Relaxed point defects in KNbO3 (R3m)

Each is one defect in a periodic cell, named by the atoms that it adds and removes. Nearby atoms may have rearranged, and its site needn't be the most stable one. Unless it was free, the lattice is the bulk crystal's, which may come from another functional.

One O vacancy (K16Nb16O47, net moment 1 μB), relaxed in r2SCAN:
79
Lattice="5.6803 9.8385 0 0 -19.677 0 5.6803 3.2795 -9.3135" pbc="T T T"
Nb 8.454 -8.16 -8.207
Nb 5.681 -13.118 -8.115
Nb 5.691 -3.264 -8.146
Nb 8.512 1.622 -8.146
O 5.697 -14.745 -7.105
O 7.097 -12.319 -7.105
O 8.512 -9.837 -7.07
O 7.101 -7.38 -7.074
O 9.936 -7.372 -7.07
O 5.682 -4.916 -7.087
O 7.091 -2.469 -7.117
O 9.951 -2.466 -7.125
O 8.524 0.013 -7.117
O 7.118 2.464 -7.109
O 9.939 2.456 -7.087
K 8.513 4.923 -7.069
O 9.946 7.362 -7.109
K 5.666 -9.857 -7.045
K 8.529 -4.898 -7.045
K 5.682 -0.001 -7.017
Nb 5.759 -6.604 -5.927
Nb 8.518 -1.638 -5.789
Nb 5.611 3.238 -5.847
Nb 8.522 8.28 -5.847
O 4.269 -15.573 -4.78
K 5.661 -13.107 -4.751
O 4.252 -10.675 -4.782
O 7.101 -10.669 -4.78
O 5.682 -8.201 -4.756
O 4.288 -5.755 -4.769
O 7.103 -5.74 -4.756
O 8.53 -3.264 -4.782
O 4.254 -0.842 -4.779
O 7.109 -0.825 -4.797
O 5.696 1.656 -4.779
K 8.528 -8.203 -4.7
K 5.701 -3.257 -4.721
K 8.512 1.61 -4.721
O 7.087 4.152 -4.673
O 8.468 6.544 -4.673
Nb 3 -5.012 -3.727
Nb 2.812 -14.789 -3.507
Nb 5.693 -9.798 -3.507
Nb 5.681 0 -3.458
O 2.854 -16.38 -2.452
O 7.092 -9.04 -2.452
O 5.691 -1.631 -2.453
O 4.271 0.814 -2.468
O 7.098 0.806 -2.453
K 2.813 -11.463 -2.397
O 4.267 -9.047 -2.444
K 5.7 -6.57 -2.374
O 2.786 -6.489 -2.404
O 4.172 -4.088 -2.404
O 7.128 -4.091 -2.444
K 2.859 -1.602 -2.391
K 5.657 3.244 -2.391
O 4.346 5.733 -2.449
O 5.728 8.127 -2.449
Nb 2.84 -8.143 -1.171
Nb 5.632 -3.307 -1.171
Nb 2.838 1.641 -1.131
Nb 5.528 6.647 -1.103
O 1.433 -2.509 -0.185
O 5.729 4.933 -0.185
O 1.429 -17.222 -0.14
O 1.415 -12.292 -0.086
O 4.238 -12.285 -0.066
O 2.833 -9.837 -0.086
O 1.421 -7.409 -0.11
O 4.254 -7.393 -0.128
O 5.689 -4.906 -0.128
O 4.286 -2.445 -0.11
O 2.846 0.013 -0.126
K 5.667 0.008 -0.071
O 4.252 2.448 -0.126
K 2.812 -14.775 -0.049
K 5.681 -9.805 -0.049
K 2.852 -4.926 -0.027
